Relaxed point defects in SrScCuS3 (Cmcm)

Each is one defect in a periodic cell, named by the atoms that it adds and removes. Nearby atoms may have rearranged, and its site needn't be the most stable one. Unless it was free, the lattice is the bulk crystal's, which may come from another functional.

One S vacancy (Cu12S35Sc12Sr12), relaxed in r2SCAN:
71
Lattice="-11.4819 0 0 0 -12.906 0 17.2228 19.3589 9.7434" pbc="T T T"
Sc -9.565 -6.463 0.002
Sc -5.741 -6.462 0.021
Sc -1.917 -6.463 0.002
Sc -7.666 0.004 0.018
Sc -3.816 0.004 0.018
S -7.658 -8.17 0.581
S -3.823 -8.17 0.581
S 0 -8.18 0.585
S -9.567 -1.662 0.617
S -5.741 -1.693 0.573
S -1.915 -1.662 0.617
Cu -3.834 -6.832 2.436
Cu 0 -6.83 2.436
Cu 3.834 -6.832 2.436
S -5.741 -5.505 2.436
S -1.919 -5.521 2.436
S 1.919 -5.521 2.436
Sr 0 -3.263 2.436
Sr -3.816 -3.214 2.436
Sr 3.816 -3.214 2.436
Cu -5.741 -0.349 2.436
Cu -1.237 -0.282 2.436
Cu 1.237 -0.282 2.436
S -3.764 0.904 2.436
S 3.764 0.904 2.436
Sr -5.741 3.138 2.436
Sr -1.91 3.163 2.436
Sr 1.91 3.163 2.436
S -1.915 -1.662 4.255
S 1.915 -1.662 4.255
S 5.741 -1.693 4.299
S -3.823 4.736 4.291
S 0 4.726 4.287
S 3.823 4.736 4.291
Sc 0 -0.039 4.94
Sc 3.816 0.004 4.854
Sc 7.666 0.004 4.854
Sc -1.917 6.443 4.869
Sc 1.917 6.443 4.869
Sc 5.741 6.444 4.851
S -1.886 1.705 5.423
S 1.886 1.705 5.423
S 5.741 1.708 5.438
S 0 8.143 5.444
S 3.827 8.151 5.445
S 7.655 8.151 5.445
Sr 3.825 3.247 7.315
Sr 7.657 3.247 7.315
Sr 11.482 3.263 7.318
S 1.921 5.521 7.315
S 5.741 5.502 7.282
S 9.561 5.521 7.315
Cu 3.836 6.834 7.314
Cu 7.646 6.834 7.314
Cu 11.482 6.824 7.317
Sr 1.916 9.7 7.3
Sr 5.741 9.716 7.297
Sr 9.566 9.7 7.3
S 3.82 11.973 7.301
S 7.662 11.973 7.301
S 11.482 11.955 7.334
Cu 1.905 13.287 7.301
Cu 5.741 13.277 7.298
Cu 9.577 13.287 7.301
S 7.627 8.158 9.192
S 11.482 8.161 9.177
S 15.337 8.158 9.192
S 5.741 14.596 9.172
S 9.568 14.603 9.17
S 13.396 14.603 9.17
Sc 5.741 6.414 9.675
